Relaxed structures from a DFT study of B on Ga's site next to interstitial F in GaN (P63mc)

They can include metastable forms, forms that only their symmetry keeps from distorting, and reference structures, such as a clean host or a free molecule. Many lattices were held, and may come from another functional. Learned potentials proposed many of the starting structures, and made any amorphous part.

A supercell with the defect (1 B, 1 F, 77 Ga and 78 N atoms, charge -1), relaxed in r2SCAN:
157
Lattice="11.1438 -2.7574 5.1846 -1.592 -8.2721 10.3692 6.3679 -5.5148 -10.3692" pbc="T T T"
N 7.814 -6.35 -8.232
Ga 6.315 -7.353 -7.706
N 9.55 -7.353 -5.851
N 6.337 -7.363 -5.759
N 12.766 -7.374 -5.771
N 4.783 -4.596 -5.847
Ga 4.761 -6.416 -5.162
Ga 7.967 -6.434 -5.207
Ga 11.137 -6.438 -5.223
Ga 6.353 -9.197 -5.146
N 3.187 -3.433 -3.364
N 11.133 -6.441 -3.253
N 6.362 -9.18 -3.2
N 9.541 -9.2 -3.235
N 12.715 -9.22 -3.21
N 15.884 -9.205 -3.232
N 4.752 -6.359 -3.211
N 7.953 -6.424 -3.234
N 6.347 -3.663 -3.223
Ga 4.794 -10.139 -2.59
Ga 7.958 -10.123 -2.59
Ga 11.113 -10.143 -2.595
Ga 14.309 -10.12 -2.579
Ga 9.542 -7.357 -2.607
Ga 12.721 -7.362 -2.623
Ga 15.931 -7.359 -2.614
Ga 6.352 -7.32 -2.596
Ga 7.938 -4.587 -2.587
Ga 4.711 -4.486 -2.596
F 3.176 -1.845 -1.664
N 12.729 -7.354 -0.671
N 11.137 -4.602 -0.67
N 6.388 -12.915 -0.64
N 4.788 -10.12 -0.643
N 7.964 -10.126 -0.633
N 11.14 -10.116 -0.636
N 14.323 -10.112 -0.626
N 9.55 -7.352 -0.645
N 3.189 -7.34 -0.642
N 6.367 -7.343 -0.641
N 4.747 -4.557 -0.634
N 7.949 -4.584 -0.628
Ga 14.327 -6.413 -0.097
Ga 4.805 -11.963 -0.007
Ga 7.965 -11.975 0.013
Ga 11.131 -11.957 0.002
Ga 14.324 -11.951 0.01
Ga 3.198 -9.184 -0.023
Ga 6.376 -9.189 -0.01
Ga 9.55 -9.191 0
Ga 12.733 -9.179 -0.006
Ga 4.78 -6.409 -0.007
Ga 7.961 -6.428 0
Ga 11.147 -6.434 -0.015
Ga 6.351 -3.659 0.016
Ga 9.56 -3.681 -0.004
Ga 3.192 -3.683 0.177
Ga 1.59 -0.912 0.176
N 3.194 -1.832 0.499
N 4.77 -11.92 1.943
N 3.191 -9.173 1.921
N 6.384 -9.191 1.944
N 4.806 -6.454 1.948
N 1.566 -6.449 1.941
N 11.164 -6.426 1.941
N 7.968 -11.947 1.972
N 11.177 -11.895 1.958
N 14.349 -11.944 1.964
N 9.563 -9.175 1.955
N 12.772 -9.113 1.952
N 7.98 -6.433 1.955
N 6.396 -3.678 1.976
N 9.633 -3.693 1.954
N 9.716 -14.615 2.137
N 3.194 -3.844 2.138
Ga 3.19 -1.834 2.462
Ga 12.745 -12.865 2.587
Ga 4.776 -10.094 2.568
Ga 7.973 -10.105 2.593
Ga 11.178 -10.057 2.586
Ga 14.332 -10.088 2.592
Ga 6.388 -7.36 2.592
Ga 3.183 -7.335 2.565
Ga 9.578 -7.336 2.596
Ga 12.804 -7.242 2.576
Ga 8.006 -4.594 2.592
Ga 11.271 -4.596 2.577
Ga 6.348 -12.819 2.656
Ga 9.589 -12.811 2.652
Ga 1.568 -4.634 2.66
Ga 4.819 -4.638 2.66
Ga 6.436 -1.84 2.656
N 14.352 -15.634 4.545
N 12.742 -12.867 4.543
N 4.776 -10.104 4.52
N 11.155 -10.083 4.539
N 3.181 -7.344 4.519
N 12.78 -7.31 4.541
N 7.985 -4.602 4.547
N 11.201 -4.581 4.542
N 6.364 -12.833 4.6
N 9.551 -12.832 4.594
N 7.96 -10.093 4.551
N 6.375 -7.355 4.55
N 9.576 -7.337 4.552
N 1.565 -4.61 4.604
N 4.805 -4.618 4.606
Ga 3.162 -9.197 5.097
Ga 12.76 -14.714 5.183
Ga 4.762 -11.933 5.196
Ga 7.956 -11.927 5.214
Ga 11.152 -11.927 5.176
Ga 6.356 -9.191 5.189
Ga 9.555 -9.178 5.185
Ga 12.745 -9.158 5.174
Ga 4.771 -6.456 5.205
Ga 1.586 -6.45 5.195
Ga 7.97 -6.437 5.191
Ga 11.177 -6.415 5.199
Ga 3.186 -3.669 5.16
Ga 6.391 -3.694 5.214
Ga 9.583 -3.69 5.182
N 2.974 -9.309 7.016
N 12.738 -14.72 7.124
N 11.129 -11.947 7.118
N 6.294 -9.206 7.147
N 9.52 -9.192 7.138
N 1.594 -6.451 7.145
N 7.94 -6.448 7.148
N 7.942 -11.939 7.158
N 4.727 -6.497 7.159
N 11.142 -6.434 7.16
B 1.592 -10.109 7.337
Ga 9.539 -12.877 7.748
Ga 12.738 -12.865 7.697
Ga 4.653 -10.107 7.773
Ga 7.918 -10.105 7.783
Ga 11.125 -10.115 7.757
Ga 0.067 -7.459 7.769
Ga 3.124 -7.459 7.775
Ga 6.345 -7.369 7.788
Ga 9.544 -7.355 7.785
N 12.737 -12.866 9.611
N 4.737 -10.092 9.736
N 7.951 -10.11 9.734
N 11.139 -10.11 9.706
N 3.18 -7.396 9.738
N 6.364 -7.356 9.743
N 9.544 -7.362 9.743
Ga 11.159 -11.964 10.275
Ga 6.354 -9.198 10.374
Ga 9.554 -9.205 10.371
Ga 3.203 -9.181 10.549
N 11.355 -12.068 12.193
N 6.426 -9.198 12.329
N 9.616 -9.24 12.326
Ga 8.008 -10.125 12.96
